Relaxed structures from a DFT study of interstitial H in amorphous In-Ga-Zn oxide (In:Ga:Zn = 3:1:2)

They can include metastable forms and reference structures, such as a clean host or a free molecule. Learned potentials proposed many of the starting structures, and made any amorphous part.

A periodic cell (Ga12HIn36O96Zn24, charge +1), relaxed in HSE06:
169
Lattice="12.9333 0 0 0 12.9333 0 0 0 12.9333" pbc="T T T"
O 4.887 8.47 0.03
O 7.274 6.706 0.241
O 8.04 4.098 0.313
O 7.106 10.597 0.347
Ga 1.122 4.793 0.42
Zn 3.359 2.454 0.63
O 7.617 0.722 0.666
In 6.147 4.749 0.787
O 10.635 12.619 0.893
O 10.341 2.965 0.955
O 12.273 5.061 1.044
O 4.376 5.62 1.057
Zn 11.237 6.706 1.137
In 8.893 11.515 1.084
Ga 12.806 11.671 1.236
O 0.15 0.571 1.256
O 1.81 6.401 1.412
Zn 8.517 7.74 1.355
In 1.294 8.49 1.444
O 12.135 8.463 1.355
Zn 5.943 9.277 1.402
O 2.028 3.626 1.536
O 9.644 9.525 1.538
O 1.627 10.97 1.919
In 3.566 11.788 1.964
O 3.078 0.958 2.097
In 10.884 1.325 2.141
O 5.54 12.548 2.116
In 8.943 4.261 2.241
O 9.634 6.357 2.207
Ga 7.286 1.025 2.501
Ga 11.114 9.38 2.649
In 3.179 5.226 2.721
O 7.169 8.387 2.679
O 8.787 2.166 2.839
O 4.72 10.038 2.786
O 12.132 10.865 2.802
In 1.194 1.359 2.945
O 6.915 4.862 2.853
O 8.002 12.181 2.962
O 12.424 2.464 3.187
In 12.526 4.501 3.19
Zn 4.133 1.861 3.491
O 6.04 1.906 3.5
O 1.606 8.606 3.494
O 12.215 6.539 3.683
O 4.276 6.776 3.715
In 6.15 11.295 3.723
O 10.462 4.335 3.774
In 6.417 6.74 3.806
O 10.543 0.331 3.943
O 4.135 3.812 4.003
Zn 8.418 8.888 4.142
In 1.033 10.709 4.053
O 1.489 5.009 4.174
In 3.715 8.731 4.232
In 10.268 6.412 4.341
O 10.424 8.839 4.257
Zn 9.718 2.633 4.538
O 0.625 12.773 4.451
O 2.371 1.852 4.628
In 6.241 3.617 4.689
In 0.959 7.022 4.825
O 3.038 10.629 4.807
In 8.927 12.236 4.845
O 8.347 7.021 4.856
O 7.641 10.416 5.053
O 5.587 8.315 5.368
O 5.302 12.294 5.364
O 7.966 0.931 5.543
O 8.272 3.767 5.473
In 11.77 0.191 5.568
In 2.51 3.688 5.554
O 6.189 5.553 5.623
Zn 11.181 9.792 5.805
O 0.113 10.117 5.804
O 2.693 7.619 5.921
Zn 1.713 0.635 5.986
O 10.603 2.02 6.2
Ga 3.963 11.347 6.207
O 10.383 11.657 6.227
In 4.491 6.575 6.271
O 10.346 5.963 6.51
O 5.817 2.713 6.641
In 8.09 5.602 6.567
In 6.275 0.698 6.696
O 0.119 6.916 6.721
In 6.728 9.226 6.813
O 0.605 3.848 6.903
O 3.584 4.793 6.865
In 8.692 2.443 7.071
O 2.653 12.273 7.07
O 0.072 0.76 7.207
O 3.149 2.192 7.278
Zn 12.106 2.471 7.311
Zn 10.096 7.589 7.527
O 4.859 10.287 7.452
O 10.58 9.342 7.575
Zn 0.613 10.295 7.591
In 12.095 5.379 7.664
Zn 1.704 7.322 7.725
O 7.891 7.517 7.665
Ga 4.535 3.426 7.838
H 1.071 3.692 7.768
O 7.629 10.627 8.061
Ga 3.403 0.646 8.207
O 7.827 0.995 8.191
O 4.755 7.542 8.177
In 9.701 11.068 8.189
O 5.119 0.02 8.319
O 8.468 4.224 8.258
O 1.738 9.055 8.641
O 11.339 3.569 8.721
O 5.496 4.822 8.685
In 3.738 9.244 8.907
Zn 0.363 0.029 9.115
O 2.528 6.195 9.095
O 12.814 11.133 9.118
In 6.026 11.332 9.237
Ga 4.36 6.105 9.292
O 9.978 6.688 9.299
O 1.182 3.539 9.522
Zn 9.893 4.62 9.542
Ga 8.233 7.286 9.486
O 2.243 0.543 9.602
O 12.639 5.984 9.597
O 9.979 12.412 9.608
O 4.295 2.706 9.705
Zn 7.039 4.223 9.663
In 8.304 0.778 10.132
Ga 1.309 5.288 10.102
Zn 12.405 2.812 10.207
Zn 2.486 2.444 10.306
O 5.096 9.804 10.333
O 7.52 5.946 10.524
O 7.751 8.654 10.595
In 0.715 9.931 10.639
O 7.151 2.59 10.739
Zn 11.34 6.915 10.729
O 2.569 10.772 10.691
O 12.516 0.884 10.773
O 7.175 12.043 10.823
O 4.606 6.562 11.03
O 12.187 8.62 11.021
Ga 5.379 2.324 11.169
O 5.005 0.548 11.422
O 10.333 4.762 11.431
Zn 7.97 10.359 11.385
In 3.094 12.655 11.377
O 9.699 1.405 11.485
In 10.916 12.592 11.538
In 6.249 7.646 11.611
O 1.893 5.419 11.826
Zn 3.757 9.785 12.011
O 9.704 10.856 12.022
O 2.378 1.559 12.112
O 12.9 3.324 12.134
Zn 8.746 5.764 12.153
O 12.502 11.052 12.447
Zn 0.486 1.446 12.483
O 10.216 7.303 12.459
O 2.147 8.621 12.525
In 10.996 9.32 12.528
Zn 8.557 2.294 12.727
Ga 11.296 3.925 12.726
In 3.315 6.824 12.673
O 5.051 3.08 12.84
O 4.036 11.512 12.914
In 6.036 12.407 12.871

A periodic cell (Ga12HIn36O96Zn24, charge +1), relaxed in r2SCAN:
169
Lattice="12.9333 0 0 0 12.9333 0 0 0 12.9333" pbc="T T T"
O 4.834 8.471 0.007
O 7.145 6.725 0.218
O 8.046 4.144 0.258
O 7.097 10.598 0.325
Ga 1.128 4.952 0.505
O 7.655 0.761 0.596
Zn 3.329 2.496 0.67
In 6.12 4.8 0.768
O 10.597 12.681 0.823
O 10.332 2.947 0.862
O 12.256 5.066 1.044
O 4.309 5.637 0.999
In 8.893 11.519 1.093
O 0.167 0.516 1.284
Zn 11.198 6.699 1.276
Zn 8.513 7.732 1.274
Ga 12.872 11.621 1.269
O 1.812 6.544 1.362
O 12.132 8.445 1.393
In 1.3 8.64 1.426
Zn 5.929 9.256 1.364
O 2.031 3.714 1.524
O 9.652 9.59 1.607
O 1.668 10.94 1.917
In 3.608 11.816 2.002
O 3.089 0.973 2.124
O 5.611 12.602 2.098
In 10.864 1.347 2.175
In 8.918 4.259 2.223
O 9.554 6.357 2.271
Ga 7.247 1.024 2.468
O 7.177 8.413 2.626
In 3.166 5.321 2.715
Ga 11.134 9.393 2.683
O 8.775 2.147 2.775
O 6.884 4.881 2.845
O 4.749 10.081 2.769
O 12.178 10.866 2.844
O 8.054 12.204 2.947
In 1.2 1.308 3.014
O 12.462 2.469 3.119
In 12.488 4.495 3.303
Zn 4.141 1.908 3.528
O 6.045 1.961 3.495
O 1.607 8.666 3.495
O 12.12 6.573 3.697
O 4.263 6.853 3.708
In 6.234 11.295 3.716
O 10.4 4.284 3.769
In 6.408 6.785 3.792
O 10.681 0.293 3.964
O 4.095 3.874 3.969
Zn 8.464 8.901 4.045
O 1.457 5.18 4.107
In 3.685 8.802 4.232
In 1.015 10.723 4.171
O 10.43 8.872 4.286
In 10.178 6.344 4.387
Zn 9.421 2.534 4.596
O 0.62 12.779 4.583
O 2.431 1.845 4.675
In 6.197 3.673 4.731
O 3.075 10.74 4.815
In 9.066 12.212 4.835
O 8.298 7.093 4.875
In 0.79 7.205 4.894
O 7.749 10.414 5.034
O 8.109 0.96 5.417
O 5.536 8.416 5.362
O 5.48 12.293 5.399
In 2.413 3.796 5.457
O 8.191 3.802 5.62
O 6.134 5.624 5.621
In 11.795 0.578 5.735
Zn 11.181 9.893 5.745
O 0.171 9.724 5.809
Zn 1.814 0.568 6.021
O 10.717 2.313 6.048
O 2.571 7.635 5.962
In 4.427 6.643 6.247
Ga 4.092 11.405 6.207
O 10.539 11.731 6.302
O 5.542 2.652 6.544
O 0.552 3.717 6.517
O 10.314 5.878 6.529
In 8.036 5.734 6.619
In 6.498 0.823 6.676
O 3.549 4.819 6.811
O 12.839 6.83 6.832
In 6.806 9.285 6.755
O 2.866 12.362 7.131
In 9.15 2.751 7.317
O 0.244 0.769 7.383
In 12.019 4.824 7.362
O 2.935 2.246 7.486
O 4.906 10.307 7.499
Zn 10.981 7.444 7.607
O 10.917 9.337 7.626
Zn 1.618 7.174 7.742
O 7.678 7.573 7.677
Zn 0.191 9.901 7.732
Ga 4.444 3.474 7.812
Zn 0.975 2.52 7.96
O 7.758 10.687 8.033
O 8.003 1.27 8.134
O 4.515 7.538 8.186
In 9.859 11.032 8.231
Ga 3.583 0.703 8.316
O 8.421 4.476 8.349
O 5.328 0.122 8.351
O 10.892 3.295 8.679
O 5.415 4.802 8.729
O 1.604 8.871 8.756
In 3.627 9.318 8.903
O 2.397 5.952 9.044
Zn 0.487 12.733 9.121
In 6.075 11.281 9.197
Ga 4.225 6.078 9.273
O 10.036 6.863 9.27
O 12.741 10.975 9.275
O 12.437 5.678 9.371
Ga 8.282 7.394 9.397
Zn 9.959 4.82 9.53
O 2.293 0.502 9.634
O 10.018 12.496 9.602
O 4.256 2.632 9.711
Zn 7.012 4.308 9.699
O 0.969 3.304 9.778
Zn 11.261 1.975 9.972
Ga 1.12 5.154 10.039
In 8.25 0.808 10.08
O 5.134 9.743 10.316
Zn 2.498 2.395 10.435
O 7.536 6.055 10.494
O 7.769 8.707 10.567
O 2.624 10.736 10.577
Zn 11.403 6.767 10.706
O 12.492 0.706 10.784
O 7.151 2.621 10.753
In 0.785 9.737 10.758
O 7.2 12.068 10.806
O 4.526 6.567 10.993
O 12.203 8.405 11.139
Ga 5.378 2.333 11.182
H 0.201 3.252 11.163
O 9.812 1.55 11.303
O 5 0.551 11.417
O 10.441 4.989 11.44
Zn 7.947 10.365 11.392
In 3.099 12.615 11.406
In 6.206 7.679 11.508
In 10.931 12.442 11.58
O 1.682 5.468 11.774
Zn 3.809 9.8 11.955
O 9.707 10.789 12.002
O 12.853 3.202 12.13
Zn 8.688 5.841 12.145
O 2.342 1.508 12.194
O 2.076 8.715 12.422
Zn 0.44 1.308 12.477
O 12.52 10.933 12.508
In 3.253 6.864 12.612
In 10.966 9.235 12.571
Zn 8.596 2.326 12.672
Ga 11.287 3.993 12.708
O 9.988 7.364 12.697
O 5.019 3.092 12.84
O 4.041 11.494 12.929
In 6.055 12.427 12.854

A periodic cell (Ga12HIn36O96Zn24, charge +1), relaxed in HSE06:
169
Lattice="12.9333 0 0 0 12.9333 0 0 0 12.9333" pbc="T T T"
O 4.063 11.502 0.009
O 7.161 6.677 0.226
O 8.045 4.116 0.275
O 7.109 10.62 0.328
Ga 1.149 4.965 0.514
O 7.613 0.786 0.603
Zn 3.32 2.48 0.652
In 6.125 4.764 0.78
O 10.518 12.743 0.776
O 10.346 2.951 0.865
O 12.276 5.068 1.043
O 4.334 5.641 0.994
In 8.898 11.51 1.095
O 0.164 0.483 1.288
Zn 11.207 6.7 1.272
Zn 8.526 7.698 1.28
Ga 0.015 11.589 1.277
O 1.838 6.536 1.379
O 12.147 8.437 1.417
Zn 5.939 9.271 1.378
O 2.063 3.729 1.506
In 1.308 8.611 1.455
O 9.685 9.607 1.607
O 1.713 10.926 1.942
In 3.63 11.818 2.001
O 3.076 0.961 2.139
O 5.611 12.605 2.114
In 10.858 1.338 2.172
In 8.921 4.243 2.229
O 9.574 6.328 2.27
Ga 7.243 1.028 2.473
O 7.194 8.387 2.619
In 3.191 5.314 2.707
Ga 11.153 9.404 2.692
O 8.782 2.14 2.769
O 6.892 4.878 2.846
O 4.77 10.091 2.794
O 12.223 10.854 2.84
O 8.052 12.197 2.933
In 1.188 1.281 3.023
O 12.472 2.464 3.069
In 12.478 4.476 3.296
Zn 4.128 1.921 3.529
O 6.037 1.995 3.465
O 1.607 8.653 3.517
O 12.123 6.537 3.726
O 4.278 6.861 3.684
In 6.235 11.321 3.731
O 10.4 4.269 3.772
In 6.414 6.776 3.788
O 10.69 0.27 3.949
O 4.095 3.884 3.975
Zn 8.469 8.891 4.049
O 1.458 5.158 4.084
In 3.698 8.793 4.239
In 1.036 10.721 4.189
O 10.437 8.889 4.285
In 10.184 6.314 4.385
Zn 9.384 2.502 4.608
O 0.623 12.778 4.59
O 2.404 1.868 4.669
In 6.194 3.673 4.732
O 3.08 10.71 4.838
In 9.062 12.213 4.812
In 0.818 7.148 4.879
O 8.314 7.069 4.863
O 7.74 10.409 5.023
O 8.052 0.927 5.355
In 2.403 3.804 5.449
O 5.54 8.393 5.368
O 5.472 12.304 5.399
O 8.185 3.796 5.635
O 6.141 5.621 5.615
In 11.784 0.546 5.735
O 0.168 9.812 5.838
Zn 11.185 9.902 5.754
O 2.583 7.602 5.942
Zn 1.809 0.588 6.032
O 10.676 2.243 6.049
In 4.438 6.634 6.246
Ga 4.093 11.415 6.21
O 10.505 11.74 6.293
O 5.537 2.655 6.539
O 0.543 3.759 6.524
O 10.327 5.885 6.535
In 8.041 5.738 6.608
In 6.501 0.838 6.669
In 6.797 9.283 6.748
O 3.552 4.817 6.789
O 12.848 6.864 6.821
O 2.884 12.389 7.126
In 9.173 2.785 7.333
O 0.229 0.778 7.379
In 12.049 4.887 7.382
O 2.92 2.252 7.478
O 4.907 10.303 7.479
Zn 10.949 7.473 7.6
O 10.88 9.359 7.625
Zn 1.629 7.2 7.738
O 7.675 7.572 7.67
Zn 0.224 9.941 7.744
Ga 4.428 3.471 7.798
Zn 0.961 2.537 7.947
O 7.739 10.673 8.024
O 8.031 1.281 8.101
O 4.505 7.527 8.175
In 9.82 11.043 8.207
O 5.337 0.124 8.328
Ga 3.594 0.727 8.325
O 8.423 4.5 8.342
O 10.901 3.326 8.674
O 5.368 4.78 8.761
O 1.638 8.895 8.756
In 3.646 9.315 8.886
O 2.385 5.951 9.037
Zn 0.482 12.744 9.131
In 6.072 11.297 9.18
Ga 4.205 6.085 9.277
O 10.024 6.891 9.28
O 12.759 10.978 9.294
O 12.442 5.701 9.382
Ga 8.261 7.401 9.397
Zn 9.966 4.849 9.527
O 2.303 0.483 9.634
O 9.984 12.468 9.602
O 4.243 2.572 9.686
Zn 7.003 4.309 9.677
O 0.97 3.318 9.78
In 8.23 0.812 10.05
Zn 11.242 1.998 9.983
Ga 1.121 5.162 10.05
O 5.081 9.824 10.287
Zn 2.48 2.37 10.427
O 7.542 6.049 10.494
O 7.701 8.706 10.558
O 7.125 2.611 10.705
Zn 11.396 6.798 10.707
O 2.578 10.746 10.654
O 12.456 0.699 10.788
In 0.774 9.754 10.779
O 7.201 12.072 10.783
O 4.509 6.611 10.983
Ga 5.369 2.318 11.164
H 0.203 3.251 11.167
O 12.224 8.414 11.179
O 9.779 1.551 11.27
O 5 0.543 11.432
O 10.449 4.991 11.449
Zn 7.946 10.367 11.387
In 3.109 12.608 11.412
In 6.223 7.623 11.544
In 10.892 12.448 11.572
O 1.682 5.481 11.781
Zn 3.814 9.803 11.967
O 9.714 10.771 11.998
O 12.842 3.187 12.121
O 2.328 1.481 12.189
Zn 8.697 5.81 12.151
Zn 0.424 1.292 12.479
O 2.101 8.697 12.476
O 12.515 10.925 12.539
In 3.271 6.871 12.627
In 10.979 9.243 12.597
Zn 8.617 2.3 12.693
Ga 11.3 3.999 12.717
O 9.994 7.376 12.705
O 5.003 3.103 12.806
O 4.875 8.477 12.931
In 6.06 12.433 12.861

A periodic cell (Ga12HIn36O96Zn24, charge -1), relaxed in r2SCAN:
169
Lattice="12.9333 0 0 0 12.9333 0 0 0 12.9333" pbc="T T T"
O 4.797 8.482 0.012
O 3.979 11.509 0.033
O 8.033 4.142 0.239
O 7.109 6.747 0.178
O 7.061 10.616 0.316
Ga 1.054 4.9 0.418
O 7.56 0.831 0.608
Zn 3.329 2.592 0.595
In 6.119 4.816 0.716
O 10.412 12.838 0.791
O 10.301 2.997 0.938
H 1.419 10.307 0.938
O 12.22 5.089 1.033
O 4.324 5.671 0.995
In 8.866 11.535 1.104
O 0.082 0.492 1.191
Zn 11.117 6.69 1.213
Ga 0.193 11.553 1.223
O 1.777 6.511 1.274
Zn 8.477 7.754 1.253
O 12.057 8.405 1.348
In 1.228 8.518 1.289
Zn 5.881 9.294 1.358
O 2.015 3.771 1.472
O 9.615 9.637 1.702
O 3.188 1.183 1.996
In 3.699 11.991 2.035
O 5.675 12.614 2.116
In 10.925 1.348 2.185
In 8.909 4.246 2.225
O 9.512 6.351 2.258
Ga 7.241 1.036 2.489
O 7.145 8.428 2.604
O 1.747 11.874 2.56
In 3.136 5.343 2.666
Ga 11.172 9.424 2.662
O 8.755 2.156 2.805
O 6.873 4.889 2.829
O 4.734 10.136 2.788
O 12.309 10.822 2.764
In 1.237 1.085 2.979
O 8.055 12.208 2.964
O 12.565 2.42 3.085
In 12.522 4.46 3.281
O 1.625 8.734 3.393
Zn 4.137 1.996 3.472
O 6.041 1.974 3.52
O 12.132 6.564 3.689
O 4.259 6.858 3.692
In 6.26 11.276 3.741
O 10.431 4.274 3.758
In 6.408 6.793 3.778
O 4.102 3.926 3.948
O 10.687 0.31 3.987
Zn 8.511 8.904 3.965
O 1.469 5.215 4.057
In 3.675 8.808 4.196
O 10.471 8.877 4.266
In 1.045 10.772 4.254
In 10.194 6.332 4.36
O 2.443 1.798 4.615
Zn 9.409 2.508 4.616
In 6.216 3.683 4.729
O 8.311 7.103 4.842
In 9.086 12.201 4.831
O 0.539 12.776 4.787
In 0.765 7.284 4.864
O 7.79 10.382 5.019
O 3.066 10.628 4.999
O 5.538 8.414 5.349
O 8.1 0.937 5.391
In 2.403 3.784 5.361
O 5.516 12.247 5.437
O 8.206 3.803 5.636
O 6.143 5.632 5.617
Zn 11.172 9.886 5.746
In 11.777 0.588 5.799
O 0.165 9.611 5.771
O 2.547 7.608 5.936
Zn 1.857 0.566 6.051
O 10.714 2.333 6.068
In 4.407 6.636 6.204
Ga 4.124 11.389 6.277
O 10.535 11.713 6.321
O 0.513 3.734 6.366
O 5.575 2.657 6.537
O 10.312 5.885 6.506
In 8.058 5.744 6.599
In 6.528 0.824 6.689
In 6.825 9.284 6.729
O 3.526 4.804 6.752
O 12.839 6.816 6.827
O 2.915 12.38 7.178
In 12.03 4.821 7.346
O 0.226 0.775 7.43
O 2.949 2.209 7.375
In 9.207 2.783 7.38
Zn 10.995 7.427 7.599
O 10.906 9.314 7.608
O 4.942 10.281 7.553
Zn 1.628 7.13 7.731
O 7.674 7.573 7.661
Zn 0.224 9.87 7.686
Zn 1.004 2.518 7.769
Ga 4.416 3.463 7.75
O 7.764 10.674 8.021
O 8.074 1.253 8.112
O 4.469 7.51 8.159
In 9.871 11.001 8.254
O 5.364 0.118 8.354
Ga 3.618 0.746 8.369
O 8.43 4.502 8.355
O 10.967 3.393 8.698
O 5.367 4.76 8.724
O 1.619 8.847 8.733
In 3.632 9.298 8.93
O 2.369 5.888 9.036
O 12.755 10.952 9.2
In 6.095 11.271 9.208
Zn 0.433 12.754 9.153
Ga 4.192 6.053 9.252
O 10.031 6.89 9.261
O 12.439 5.71 9.383
Ga 8.279 7.424 9.385
O 0.933 3.269 9.549
O 2.282 0.488 9.63
O 4.177 2.536 9.613
Zn 9.956 4.846 9.555
Zn 6.995 4.338 9.681
O 9.946 12.38 9.684
Ga 1.078 5.068 10.033
In 8.32 0.851 10.082
Zn 11.947 2.507 10.152
O 5.126 9.727 10.347
Zn 2.38 2.381 10.395
O 7.507 6.096 10.463
O 7.766 8.76 10.534
O 7.089 2.624 10.64
O 2.602 10.754 10.597
Zn 11.398 6.783 10.699
In 0.765 9.73 10.713
O 12.537 0.728 10.773
O 7.177 12.113 10.811
O 4.563 6.56 10.951
Ga 5.336 2.331 11.092
O 12.162 8.429 11.139
O 9.804 1.61 11.329
O 4.938 0.567 11.431
Zn 7.974 10.417 11.376
In 3.029 12.643 11.437
O 10.393 5.067 11.471
In 6.178 7.759 11.482
In 10.912 12.589 11.611
O 1.742 5.347 11.724
O 12.698 3.246 11.975
Zn 3.724 9.79 11.985
Zn 8.646 5.869 12.128
O 9.681 10.852 12.064
O 2.302 1.571 12.162
O 2.07 8.544 12.198
Zn 0.388 1.475 12.495
In 3.251 6.792 12.536
O 12.45 11.012 12.451
In 10.95 9.305 12.56
Zn 8.641 2.293 12.732
O 4.975 3.207 12.686
Ga 11.237 3.984 12.705
O 9.895 7.461 12.7
In 6.045 12.449 12.82

A periodic cell (Ga12HIn36O96Zn24, charge -1), relaxed in HSE06:
169
Lattice="12.9333 0 0 0 12.9333 0 0 0 12.9333" pbc="T T T"
O 4.011 11.52 0.051
O 7.126 6.698 0.192
O 8.03 4.113 0.263
O 7.073 10.639 0.324
Ga 1.081 4.944 0.444
O 7.541 0.828 0.624
Zn 3.319 2.58 0.587
In 6.122 4.786 0.739
O 10.395 12.855 0.775
O 10.317 2.997 0.943
H 1.433 10.313 0.949
O 12.241 5.088 1.031
O 4.345 5.686 0.991
In 8.875 11.536 1.098
O 0.088 0.479 1.198
Zn 11.129 6.69 1.209
Ga 0.187 11.549 1.23
O 1.804 6.529 1.294
Zn 8.491 7.72 1.26
In 1.232 8.527 1.306
O 12.071 8.398 1.367
Zn 5.893 9.31 1.367
O 2.046 3.798 1.463
O 9.655 9.653 1.669
O 3.181 1.183 2.008
In 3.706 11.995 2.035
O 5.668 12.62 2.144
In 10.93 1.34 2.181
In 8.916 4.229 2.231
O 9.534 6.324 2.258
Ga 7.239 1.034 2.498
O 7.166 8.405 2.599
O 1.767 11.871 2.571
In 3.159 5.345 2.661
Ga 11.181 9.428 2.665
O 8.761 2.148 2.801
O 6.884 4.89 2.834
O 4.754 10.139 2.807
O 12.331 10.811 2.772
In 1.237 1.073 2.985
O 8.055 12.195 2.953
O 12.576 2.419 3.055
In 12.515 4.446 3.281
O 1.632 8.72 3.408
Zn 4.131 2.01 3.474
O 6.041 2.006 3.498
O 12.133 6.535 3.724
O 4.274 6.862 3.685
O 10.434 4.262 3.761
In 6.417 6.785 3.777
In 6.258 11.299 3.754
O 10.689 0.298 3.972
O 4.102 3.938 3.952
O 1.47 5.202 4.038
Zn 8.506 8.893 3.985
In 3.688 8.802 4.197
O 10.467 8.899 4.259
In 1.062 10.773 4.255
In 10.197 6.302 4.361
O 2.424 1.82 4.614
Zn 9.378 2.477 4.629
In 6.217 3.684 4.733
O 8.326 7.078 4.837
In 9.085 12.201 4.809
O 0.539 12.778 4.782
In 0.789 7.242 4.852
O 7.775 10.381 5.015
O 3.071 10.605 5.006
O 8.058 0.902 5.355
In 2.395 3.794 5.354
O 5.545 8.391 5.35
O 5.504 12.262 5.433
O 6.153 5.628 5.611
O 8.202 3.796 5.651
In 11.772 0.562 5.793
O 0.171 9.673 5.788
Zn 11.182 9.889 5.751
O 2.555 7.582 5.922
Zn 1.849 0.581 6.051
O 10.681 2.27 6.071
In 4.413 6.619 6.189
Ga 4.122 11.395 6.267
O 10.51 11.723 6.304
O 0.514 3.776 6.38
O 5.568 2.656 6.529
O 10.322 5.888 6.512
In 8.063 5.742 6.594
In 6.527 0.838 6.686
O 3.53 4.796 6.737
In 6.815 9.274 6.724
O 12.843 6.848 6.824
O 2.918 12.387 7.164
O 0.222 0.784 7.419
O 2.944 2.209 7.379
In 9.229 2.804 7.394
In 12.054 4.872 7.365
O 4.943 10.273 7.522
Zn 10.967 7.452 7.595
O 10.844 9.33 7.594
Ga 4.408 3.456 7.742
Zn 1.633 7.149 7.731
O 7.672 7.566 7.658
Zn 0.289 9.913 7.685
Zn 0.996 2.533 7.761
O 7.736 10.66 8.014
O 8.079 1.277 8.096
O 4.475 7.484 8.137
In 9.826 11.01 8.219
O 5.36 0.118 8.331
Ga 3.614 0.746 8.364
O 8.44 4.516 8.351
O 10.983 3.423 8.683
O 5.342 4.744 8.735
O 1.662 8.868 8.735
In 3.662 9.268 8.889
O 2.364 5.891 9.034
Ga 4.183 6.048 9.247
O 12.78 10.947 9.203
In 6.079 11.281 9.188
Zn 0.438 12.758 9.154
O 10.018 6.913 9.274
O 12.442 5.728 9.395
Ga 8.258 7.424 9.388
O 0.943 3.285 9.547
O 2.295 0.476 9.63
O 4.176 2.522 9.612
Zn 9.971 4.87 9.551
Zn 6.992 4.33 9.658
O 9.912 12.358 9.663
Ga 1.079 5.079 10.043
In 8.293 0.841 10.059
Zn 11.963 2.519 10.143
O 5.058 9.805 10.307
Zn 2.377 2.366 10.383
O 7.513 6.084 10.467
O 7.694 8.753 10.527
O 7.07 2.615 10.611
Zn 11.39 6.812 10.705
In 0.751 9.753 10.741
O 2.534 10.792 10.7
O 12.504 0.714 10.763
O 7.159 12.109 10.789
O 4.546 6.592 10.936
Ga 5.331 2.33 11.092
O 12.17 8.447 11.169
O 9.755 1.567 11.322
Zn 7.957 10.415 11.374
O 4.937 0.575 11.458
O 10.4 5.062 11.479
In 6.199 7.69 11.518
In 3.037 12.651 11.456
In 10.875 12.586 11.588
O 1.73 5.371 11.734
O 12.669 3.216 11.951
Zn 3.73 9.801 11.983
Zn 8.654 5.83 12.137
O 9.673 10.845 12.05
O 2.288 1.561 12.157
O 2.09 8.538 12.24
Zn 0.371 1.453 12.484
In 3.266 6.806 12.545
O 12.427 11.005 12.476
In 10.947 9.316 12.582
O 4.971 3.214 12.681
Ga 11.253 3.984 12.713
O 9.905 7.463 12.701
Zn 8.655 2.265 12.756
In 6.047 12.453 12.83
O 4.843 8.495 12.923
